Relaxed structures from a DFT study of Li on Zn's site at the I2 stacking fault on (0001) in ZnO (P63mc)

They can include metastable forms and reference structures, such as a clean host or a free molecule. Learned potentials proposed many of the starting structures, and made any amorphous part.

A guest at one site (LiO120Zn119, charge -1), relaxed in r2SCAN:
240
Lattice="9.7068 -5.6042 0 0 11.2085 0 -1.6178 -0.934 26.0828" pbc="T T T"
O 4.854 -2.802 1.956
O 8.089 -2.801 1.956
O 0.001 0 1.955
O 3.237 0.001 1.955
O 6.472 0.001 1.956
O 1.619 2.803 1.955
O 4.855 2.803 1.956
O 8.09 2.802 1.956
O 0.001 5.605 1.956
O 3.237 5.605 1.956
O 6.472 5.605 1.956
O 1.619 8.406 1.956
Zn 6.472 -3.736 2.594
Zn 1.619 -0.934 2.591
Zn 4.855 -0.934 2.593
Zn 8.09 -0.933 2.594
Zn 0.001 1.869 2.591
Zn 3.237 1.869 2.591
Zn 6.472 1.869 2.595
Zn 1.619 4.671 2.593
Zn 4.855 4.671 2.595
Zn 8.09 4.671 2.593
Zn 0.001 7.473 2.594
Zn 3.237 7.472 2.594
O 6.472 -3.736 4.566
O 1.619 -0.934 4.562
O 4.856 -0.934 4.564
O 8.09 -0.933 4.566
O 0 1.869 4.562
O 3.238 1.869 4.562
O 6.473 1.869 4.566
O 1.619 4.672 4.564
O 4.855 4.671 4.566
O 8.089 4.67 4.564
O 0.001 7.473 4.566
O 3.237 7.473 4.566
Zn 4.854 -2.801 5.21
Zn 8.091 -2.802 5.209
Zn 0.002 0.001 5.205
Zn 3.236 0.001 5.205
Zn 6.472 0.001 5.211
Zn 1.619 2.802 5.205
Zn 4.854 2.803 5.21
Zn 8.09 2.803 5.21
Zn 0.001 5.604 5.21
Zn 3.237 5.604 5.211
Zn 6.473 5.605 5.21
Zn 1.619 8.407 5.209
O 4.853 -2.801 7.178
O 8.089 -2.801 7.177
O 0.002 0.001 7.17
O 3.235 0.001 7.17
O 6.471 0.001 7.178
O 1.619 2.801 7.17
O 4.855 2.803 7.177
O 8.092 2.803 7.178
O 0.001 5.603 7.178
O 3.237 5.603 7.178
O 6.474 5.606 7.178
O 1.619 8.406 7.177
Zn 6.472 -3.734 7.827
Zn 1.619 -0.931 7.826
Zn 4.849 -0.93 7.829
Zn 8.088 -0.934 7.827
Zn 0.003 1.867 7.826
Zn 3.234 1.867 7.826
Zn 6.473 1.87 7.827
Zn 1.619 4.664 7.828
Zn 4.856 4.67 7.827
Zn 8.096 4.674 7.829
Zn 0.002 7.471 7.827
Zn 3.236 7.471 7.827
O 6.468 -3.732 9.793
O 1.619 -0.937 9.784
O 4.848 -0.93 9.789
O 8.085 -0.932 9.793
O -0.002 1.87 9.784
O 3.239 1.87 9.784
O 6.476 1.872 9.793
O 1.619 4.663 9.789
O 4.859 4.672 9.793
O 8.096 4.674 9.789
O 0.002 7.467 9.793
O 3.236 7.467 9.793
Zn 4.848 -2.794 10.441
Zn 8.094 -2.804 10.439
Zn 6.463 0.002 10.441
Zn 4.851 2.8 10.44
Zn 8.096 2.81 10.441
Zn 0.004 5.595 10.44
Zn 3.233 5.595 10.441
Zn 6.482 5.606 10.441
Zn 1.619 8.411 10.44
Zn 0.017 0.01 10.48
Zn 3.22 0.01 10.48
Zn 1.619 2.784 10.479
O 4.846 -2.804 12.414
O 8.078 -2.795 12.412
O -0.001 -0.001 12.411
O 3.238 -0.001 12.411
O 6.469 0.008 12.414
O 1.618 2.804 12.411
O 4.866 2.809 12.412
O 8.098 2.801 12.414
O -0.005 5.597 12.414
O 3.241 5.598 12.414
O 6.475 5.612 12.414
O 1.618 8.393 12.412
Zn 8.133 -4.677 13.033
Zn 6.463 -1.863 13.038
Zn 3.22 -1.827 13.033
Zn 4.81 0.927 13.033
Zn 8.09 0.934 13.04
Zn 0.028 3.701 13.033
Zn 3.209 3.702 13.033
Zn 6.481 3.741 13.038
Zn 1.618 6.528 13.038
Zn 4.854 6.538 13.04
Zn 0.017 9.381 13.033
Li 1.618 0.934 13.051
O 8.082 -4.665 15.028
O 3.235 -1.877 15.028
O 6.464 -1.864 15.026
O 1.618 0.934 15.037
O 4.86 0.939 15.028
O 8.089 0.934 15.028
O -0.008 3.739 15.028
O 3.244 3.739 15.028
O 6.479 3.74 15.026
O 1.618 6.53 15.026
O 4.854 6.538 15.028
O 0.001 9.332 15.028
Zn 6.473 -3.733 15.64
Zn 1.618 -0.902 15.613
Zn 4.843 -0.928 15.638
Zn 8.087 -0.937 15.64
Zn 0.028 1.852 15.613
Zn 3.208 1.852 15.613
Zn 6.47 1.871 15.64
Zn 1.618 4.657 15.637
Zn 4.856 4.667 15.64
Zn 8.1 4.676 15.638
Zn 0.004 7.472 15.64
Zn 3.232 7.472 15.64
O 6.469 -3.734 17.629
O 1.618 -0.94 17.623
O 4.853 -0.934 17.628
O 8.086 -0.933 17.629
O -0.005 1.871 17.623
O 3.241 1.871 17.623
O 6.474 1.87 17.629
O 1.618 4.67 17.628
O 4.856 4.672 17.629
O 8.09 4.67 17.628
O 0 7.469 17.629
O 3.236 7.469 17.629
Zn 8.092 -4.667 18.236
Zn 3.232 -1.867 18.236
Zn 6.469 -1.867 18.242
Zn 1.618 0.934 18.216
Zn 4.851 0.937 18.236
Zn 8.089 0.934 18.243
Zn -0.001 3.732 18.236
Zn 3.237 3.732 18.236
Zn 6.474 3.737 18.242
Zn 1.618 6.536 18.242
Zn 4.854 6.538 18.243
Zn 0.004 9.341 18.236
O 8.089 -4.67 20.226
O 3.237 -1.869 20.226
O 6.472 -1.868 20.23
O 1.618 0.934 20.215
O 4.855 0.934 20.226
O 8.09 0.934 20.23
O 0 3.737 20.226
O 3.236 3.737 20.226
O 6.472 3.736 20.23
O 1.618 6.538 20.23
O 4.854 6.538 20.23
O 0 9.34 20.226
Zn 6.473 -3.736 20.846
Zn 1.618 -0.931 20.838
Zn 4.853 -0.933 20.844
Zn 8.09 -0.935 20.846
Zn 0.003 1.867 20.838
Zn 3.234 1.867 20.838
Zn 6.471 1.868 20.846
Zn 1.618 4.669 20.844
Zn 4.853 4.67 20.846
Zn 8.091 4.671 20.844
Zn 0.001 7.473 20.846
Zn 3.236 7.474 20.846
O 6.472 -3.736 22.83
O 1.618 -0.933 22.825
O 4.854 -0.934 22.829
O 8.089 -0.934 22.83
O 0.001 1.868 22.825
O 3.236 1.868 22.824
O 6.472 1.868 22.83
O 1.618 4.67 22.829
O 4.854 4.67 22.83
O 8.09 4.671 22.829
O 0.001 7.472 22.83
O 3.236 7.473 22.83
Zn 1.618 0.934 23.45
Zn 8.091 -4.669 23.451
Zn 3.235 -1.867 23.452
Zn 6.471 -1.867 23.453
Zn 4.853 0.935 23.452
Zn 8.089 0.934 23.454
Zn 0.001 3.735 23.452
Zn 3.236 3.735 23.452
Zn 6.472 3.737 23.453
Zn 1.618 6.538 23.453
Zn 4.854 6.538 23.453
Zn 0.002 9.341 23.451
O 8.09 -4.669 25.432
O 3.236 -1.868 25.432
O 6.472 -1.867 25.433
O 1.619 0.935 25.43
O 4.854 0.935 25.432
O 8.09 0.934 25.434
O 0.001 3.737 25.432
O 3.236 3.736 25.432
O 6.472 3.736 25.433
O 1.619 6.538 25.433
O 4.854 6.539 25.433
O 0.001 9.341 25.432
Zn 3.236 -3.735 26.063
Zn 6.472 -3.736 26.063
Zn -1.617 -0.934 26.062
Zn 1.619 -0.933 26.062
Zn 4.854 -0.933 26.063
Zn 0.001 1.869 26.062
Zn 3.236 1.868 26.063
Zn 6.472 1.868 26.063
Zn -1.617 4.67 26.063
Zn 1.619 4.67 26.063
Zn 4.854 4.67 26.063
Zn 0.001 7.473 26.063

A guest at one site (LiO120Zn119, charge -1), relaxed in r2SCAN:
240
Lattice="9.7068 -5.6042 0 0 11.2085 0 -1.6178 -0.934 26.0828" pbc="T T T"
O 4.853 -2.802 1.961
O 8.087 -2.801 1.957
O 0 0 1.953
O 3.238 0.001 1.958
O 6.471 0 1.962
O 1.62 2.803 1.957
O 4.855 2.802 1.961
O 8.089 2.799 1.957
O 0 5.603 1.961
O 3.236 5.604 1.962
O 6.469 5.605 1.957
O 1.618 8.404 1.957
Zn 6.471 -3.736 2.604
Zn 1.618 -0.935 2.595
Zn 4.853 -0.934 2.606
Zn 8.089 -0.935 2.606
Zn 0 1.868 2.595
Zn 3.236 1.868 2.604
Zn 6.472 1.868 2.606
Zn 1.618 4.669 2.606
Zn 4.854 4.67 2.606
Zn 8.089 4.67 2.595
Zn 0 7.471 2.604
Zn 3.235 7.472 2.606
O 6.471 -3.736 4.571
O 1.62 -0.935 4.56
O 4.854 -0.934 4.574
O 8.089 -0.934 4.574
O 0 1.87 4.56
O 3.236 1.868 4.571
O 6.472 1.868 4.574
O 1.618 4.67 4.574
O 4.854 4.67 4.574
O 8.088 4.669 4.56
O 0 7.472 4.571
O 3.236 7.472 4.574
Zn 4.854 -2.803 5.223
Zn 8.093 -2.806 5.221
Zn 0 0 5.209
Zn 3.231 -0.002 5.221
Zn 6.472 0 5.224
Zn 1.614 2.798 5.221
Zn 4.853 2.802 5.222
Zn 8.091 2.807 5.221
Zn 0 5.605 5.223
Zn 3.236 5.604 5.224
Zn 6.477 5.603 5.221
Zn 1.617 8.412 5.221
O 4.851 -2.801 7.189
O 8.09 -2.806 7.182
O 0 0 7.159
O 3.231 0.001 7.182
O 6.471 0 7.19
O 1.616 2.798 7.182
O 4.856 2.804 7.189
O 8.092 2.806 7.182
O 0 5.602 7.189
O 3.236 5.604 7.19
O 6.476 5.605 7.182
O 1.615 8.41 7.182
Zn 6.474 -3.738 7.832
Zn 4.844 -0.929 7.834
Zn 8.089 -0.944 7.834
Zn 3.233 1.866 7.832
Zn 6.48 1.874 7.834
Zn 1.617 4.66 7.834
Zn 4.862 4.675 7.834
Zn 0 7.476 7.832
Zn 3.227 7.478 7.834
Zn 1.599 -0.923 7.869
Zn 0 1.846 7.869
Zn 8.108 4.681 7.869
O 6.459 -3.729 9.8
O 1.621 -0.936 9.796
O 4.85 -0.925 9.802
O 8.083 -0.941 9.802
O 0 1.873 9.796
O 3.248 1.876 9.8
O 6.48 1.867 9.802
O 1.624 4.664 9.802
O 4.857 4.679 9.802
O 8.086 4.669 9.796
O 0 7.458 9.8
O 3.227 7.471 9.802
Zn 4.844 -2.796 10.424
Zn 8.116 -2.837 10.42
Li 0 0.001 10.427
Zn 3.192 -0.006 10.42
Zn 6.471 0 10.428
Zn 1.591 2.768 10.42
Zn 4.863 2.808 10.424
Zn 8.106 2.843 10.42
Zn 0 5.593 10.424
Zn 3.236 5.605 10.428
Zn 6.515 5.599 10.42
Zn 1.601 8.448 10.42
O 4.846 -2.798 12.412
O 8.081 -2.799 12.414
O 0 0 12.414
O 3.242 0.006 12.414
O 6.471 0 12.415
O 1.625 2.805 12.414
O 4.861 2.807 12.412
O 8.09 2.794 12.414
O 0 5.596 12.412
O 3.235 5.604 12.415
O 6.465 5.61 12.414
O 1.616 8.398 12.414
Zn 8.119 -4.688 12.999
Zn 3.224 -1.861 13.025
Zn 6.469 -1.871 13.028
Zn 1.588 0.917 12.999
Zn 4.852 0.937 13.028
Zn 8.092 0.934 13.028
Zn 0 3.723 13.025
Zn 3.237 3.733 13.028
Zn 6.482 3.743 13.025
Zn 1.614 6.538 13.028
Zn 4.855 6.542 13.028
Zn 0 9.375 12.999
O 8.084 -4.668 15.016
O 3.234 -1.867 15.021
O 6.467 -1.867 15.022
O 1.622 0.937 15.016
O 4.856 0.936 15.022
O 8.089 0.93 15.022
O 0 3.734 15.021
O 3.239 3.738 15.022
O 6.473 3.737 15.021
O 1.617 6.534 15.022
O 4.85 6.541 15.022
O 0 9.335 15.016
Zn 6.473 -3.737 15.631
Zn 1.611 -0.93 15.625
Zn 4.85 -0.932 15.635
Zn 8.089 -0.938 15.635
Zn 0 1.86 15.625
Zn 3.233 1.867 15.631
Zn 6.474 1.87 15.635
Zn 1.618 4.666 15.635
Zn 4.857 4.672 15.635
Zn 8.096 4.674 15.625
Zn 0 7.475 15.631
Zn 3.232 7.474 15.635
O 6.47 -3.736 17.621
O 1.617 -0.934 17.617
O 4.852 -0.934 17.622
O 8.088 -0.935 17.622
O 0 1.867 17.617
O 3.236 1.868 17.621
O 6.472 1.868 17.623
O 1.618 4.669 17.622
O 4.854 4.671 17.623
O 8.089 4.67 17.618
O 0 7.471 17.621
O 3.234 7.472 17.622
Zn 8.089 -4.671 18.235
Zn 3.233 -1.867 18.238
Zn 6.47 -1.869 18.239
Zn 1.617 0.934 18.235
Zn 4.853 0.935 18.239
Zn 8.09 0.933 18.239
Zn 0 3.733 18.238
Zn 3.236 3.735 18.239
Zn 6.473 3.737 18.238
Zn 1.617 6.537 18.239
Zn 4.853 6.539 18.239
Zn 0 9.34 18.235
O 8.089 -4.671 20.221
O 3.235 -1.868 20.222
O 6.471 -1.868 20.223
O 1.618 0.934 20.221
O 4.853 0.934 20.223
O 8.089 0.933 20.224
O 0 3.735 20.222
O 3.236 3.736 20.223
O 6.471 3.736 20.223
O 1.618 6.538 20.223
O 4.853 6.538 20.224
O 0 9.34 20.221
Zn 6.472 -3.737 20.846
Zn 1.617 -0.934 20.845
Zn 4.853 -0.935 20.847
Zn 8.089 -0.935 20.847
Zn 0 1.867 20.845
Zn 3.235 1.867 20.846
Zn 6.471 1.868 20.847
Zn 1.617 4.669 20.847
Zn 4.853 4.67 20.847
Zn 8.09 4.67 20.845
Zn 0 7.472 20.846
Zn 3.235 7.472 20.847
O 6.471 -3.737 22.826
O 1.618 -0.934 22.826
O 4.853 -0.935 22.827
O 8.089 -0.935 22.827
O 0 1.868 22.826
O 3.236 1.867 22.826
O 6.471 1.867 22.827
O 1.618 4.669 22.827
O 4.853 4.67 22.827
O 8.089 4.67 22.826
O 0 7.471 22.826
O 3.235 7.472 22.827
Zn 8.089 -4.67 23.456
Zn 3.236 -1.869 23.458
Zn 6.471 -1.868 23.458
Zn 1.618 0.934 23.457
Zn 4.853 0.933 23.458
Zn 8.089 0.933 23.457
Zn 0 3.736 23.458
Zn 3.235 3.735 23.458
Zn 6.471 3.735 23.456
Zn 1.618 6.537 23.458
Zn 4.853 6.538 23.457
Zn 0 9.34 23.456
O 8.089 -4.669 25.432
O 3.237 -1.869 25.433
O 6.471 -1.868 25.433
O 1.618 0.934 25.432
O 4.853 0.933 25.433
O 8.089 0.933 25.433
O 0 3.737 25.433
O 3.235 3.735 25.433
O 6.47 3.735 25.432
O 1.619 6.537 25.433
O 4.853 6.538 25.433
O 0.001 9.339 25.432
Zn 6.471 -3.736 26.069
Zn 1.619 -0.934 26.069
Zn 4.854 -0.935 26.073
Zn 0.001 1.868 26.069
Zn 3.236 1.868 26.072
Zn 6.471 1.866 26.069
Zn -1.618 4.669 26.072
Zn 1.618 4.67 26.073
Zn 4.853 4.67 26.069
Zn 0 7.471 26.069
Zn 3.236 7.472 26.072
Zn -1.618 10.274 26.065

A guest at one site (LiO120Zn119, charge -1), relaxed in r2SCAN:
240
Lattice="9.7068 -5.6042 0 0 11.2085 0 -1.6178 -0.934 26.0828" pbc="T T T"
O 4.854 -2.802 1.957
O 8.089 -2.802 1.957
O 0 0 1.957
O 3.236 0 1.956
O 6.472 0 1.956
O 1.619 2.802 1.956
O 4.854 2.802 1.954
O 8.089 2.802 1.956
O 0.001 5.604 1.957
O 3.237 5.604 1.956
O 6.471 5.604 1.956
O 1.618 8.406 1.957
Zn 6.472 -3.737 2.587
Zn 1.619 -0.934 2.587
Zn 4.854 -0.934 2.587
Zn 8.089 -0.934 2.587
Zn 0.001 1.868 2.587
Zn 3.237 1.868 2.586
Zn 6.471 1.868 2.587
Zn 1.619 4.67 2.587
Zn 4.854 4.67 2.587
Zn 8.089 4.67 2.587
Zn 0 7.472 2.587
Zn 3.236 7.472 2.587
O 6.472 -3.736 4.563
O 1.619 -0.934 4.563
O 4.854 -0.934 4.563
O 8.09 -0.934 4.563
O 0 1.868 4.563
O 3.237 1.868 4.562
O 6.472 1.868 4.563
O 1.618 4.671 4.563
O 4.854 4.67 4.563
O 8.09 4.67 4.563
O 0.001 7.472 4.563
O 3.236 7.472 4.563
Zn 4.854 -2.802 5.201
Zn 8.09 -2.802 5.201
Zn 0.001 0 5.2
Zn 3.236 0 5.199
Zn 6.472 0 5.2
Zn 1.618 2.802 5.199
Zn 4.854 2.802 5.2
Zn 8.09 2.802 5.201
Zn 0.001 5.604 5.201
Zn 3.236 5.604 5.2
Zn 6.472 5.604 5.201
Zn 1.619 8.406 5.201
O 4.854 -2.803 7.173
O 8.089 -2.801 7.173
O 0.001 0 7.172
O 3.236 -0.001 7.171
O 6.471 0 7.172
O 1.618 2.802 7.171
O 4.855 2.802 7.171
O 8.09 2.803 7.173
O 0 5.604 7.173
O 3.236 5.604 7.172
O 6.473 5.604 7.173
O 1.619 8.405 7.172
Zn 6.472 -3.736 7.817
Zn 1.619 -0.934 7.816
Zn 4.854 -0.934 7.816
Zn 8.089 -0.933 7.818
Zn 0.001 1.868 7.816
Zn 3.236 1.868 7.813
Zn 6.472 1.868 7.816
Zn 1.618 4.67 7.816
Zn 4.854 4.67 7.816
Zn 8.091 4.671 7.818
Zn 0.001 7.472 7.817
Zn 3.236 7.471 7.818
O 6.472 -3.736 9.785
O 1.619 -0.936 9.783
O 4.853 -0.936 9.783
O 8.087 -0.932 9.785
O -0.001 1.87 9.783
O 3.236 1.868 9.779
O 6.473 1.87 9.783
O 1.617 4.671 9.783
O 4.856 4.671 9.783
O 8.092 4.672 9.785
O 0.001 7.472 9.785
O 3.236 7.469 9.785
Zn 4.853 -2.803 10.435
Zn 8.09 -2.801 10.435
Zn 0.006 0.003 10.438
Zn 3.236 0.002 10.436
Zn 6.467 0.003 10.438
Zn 1.621 2.801 10.436
Zn 4.852 2.801 10.436
Zn 8.09 2.804 10.435
Zn 0 5.604 10.435
Zn 3.236 5.599 10.438
Zn 6.473 5.604 10.435
Zn 1.62 8.406 10.435
O 4.853 -2.807 12.406
O 8.086 -2.799 12.406
O 0.007 0.004 12.403
O 3.236 -0.003 12.398
O 6.465 0.004 12.403
O 1.616 2.804 12.398
O 4.856 2.803 12.398
O 8.093 2.805 12.406
O -0.004 5.606 12.406
O 3.236 5.597 12.403
O 6.476 5.606 12.406
O 1.619 8.402 12.406
Zn 8.099 -4.669 13.054
Zn 3.236 -1.864 13.053
Zn 6.466 -1.861 13.054
Zn 1.635 0.944 13.095
Zn 4.837 0.944 13.095
Zn 8.08 0.936 13.054
Zn 0.004 3.734 13.053
Zn 3.236 3.717 13.095
Zn 6.468 3.734 13.053
Zn 1.622 6.53 13.054
Zn 4.851 6.53 13.054
Zn 0.006 9.348 13.054
O 8.092 -4.663 15.028
O 3.236 -1.881 15.026
O 6.464 -1.87 15.028
O 1.617 0.933 15.027
O 4.855 0.933 15.028
O 8.087 0.941 15.028
O -0.011 3.743 15.026
O 3.236 3.737 15.028
O 6.483 3.743 15.026
O 1.613 6.533 15.028
O 4.859 6.533 15.028
O 0.008 9.339 15.028
Zn 1.634 -0.894 15.645
Zn 4.839 -0.894 15.645
Zn 0.043 1.861 15.645
Zn 6.429 1.862 15.645
Zn 1.645 4.637 15.645
Zn 4.827 4.637 15.645
Zn 6.472 -3.736 15.654
Zn 8.082 -0.929 15.651
Li 3.236 1.868 15.665
Zn 8.097 4.675 15.65
Zn 0 7.472 15.654
Zn 3.236 7.463 15.65
O 6.472 -3.736 17.636
O 1.615 -0.941 17.634
O 4.857 -0.941 17.634
O 8.089 -0.934 17.633
O -0.007 1.869 17.634
O 3.236 1.868 17.642
O 6.479 1.869 17.634
O 1.614 4.676 17.634
O 4.858 4.676 17.634
O 8.09 4.67 17.633
O 0 7.472 17.636
O 3.236 7.472 17.633
Zn 8.092 -4.67 18.248
Zn 3.236 -1.863 18.243
Zn 6.47 -1.866 18.248
Zn 1.645 0.95 18.212
Zn 4.827 0.95 18.212
Zn 8.086 0.935 18.248
Zn 0.004 3.734 18.243
Zn 3.236 3.705 18.212
Zn 6.468 3.734 18.243
Zn 1.619 6.535 18.248
Zn 4.853 6.535 18.248
Zn 0.002 9.343 18.248
O 8.087 -4.671 20.236
O 3.236 -1.87 20.234
O 6.474 -1.87 20.237
O 1.613 0.931 20.225
O 4.86 0.931 20.225
O 8.092 0.933 20.236
O -0.001 3.737 20.234
O 3.236 3.743 20.225
O 6.473 3.737 20.234
O 1.618 6.541 20.236
O 4.854 6.541 20.236
O -0.001 9.339 20.236
Zn 1.619 -0.929 20.841
Zn 4.854 -0.929 20.841
Zn 8.09 -0.934 20.849
Zn 0.005 1.866 20.841
Zn 3.236 1.868 20.817
Zn 6.468 1.866 20.841
Zn 1.622 4.668 20.841
Zn 4.85 4.668 20.841
Zn 8.089 4.67 20.849
Zn 3.236 7.473 20.849
Zn 6.472 -3.736 20.851
Zn 0.001 7.472 20.851
O 6.472 -3.736 22.838
O 1.618 -0.935 22.832
O 4.854 -0.935 22.832
O 8.089 -0.934 22.837
O 0 1.868 22.832
O 3.236 1.868 22.818
O 6.472 1.868 22.832
O 1.618 4.67 22.832
O 4.854 4.67 22.832
O 8.09 4.67 22.837
O 0 7.472 22.838
O 3.236 7.472 22.837
Zn 1.622 0.936 23.443
Zn 4.851 0.936 23.443
Zn 3.236 3.732 23.443
Zn 8.091 -4.67 23.452
Zn 3.236 -1.867 23.45
Zn 6.47 -1.867 23.452
Zn 8.088 0.935 23.452
Zn 0.001 3.735 23.45
Zn 6.471 3.735 23.45
Zn 1.618 6.536 23.452
Zn 4.854 6.536 23.452
Zn 0.002 9.341 23.453
O 8.09 -4.67 25.437
O 3.236 -1.868 25.435
O 6.471 -1.868 25.437
O 1.619 0.934 25.43
O 4.853 0.934 25.43
O 8.089 0.934 25.437
O 0.001 3.736 25.435
O 3.236 3.735 25.43
O 6.471 3.736 25.435
O 1.618 6.538 25.437
O 4.854 6.538 25.437
O 0.001 9.34 25.437
Zn 3.236 -3.736 26.059
Zn 6.472 -3.736 26.06
Zn 1.619 -0.933 26.058
Zn 4.854 -0.932 26.058
Zn 0.002 1.867 26.058
Zn 3.236 1.868 26.056
Zn 6.47 1.867 26.058
Zn -1.617 4.67 26.059
Zn 1.62 4.669 26.058
Zn 4.853 4.669 26.058
Zn 8.089 4.67 26.059
Zn 0 7.472 26.06
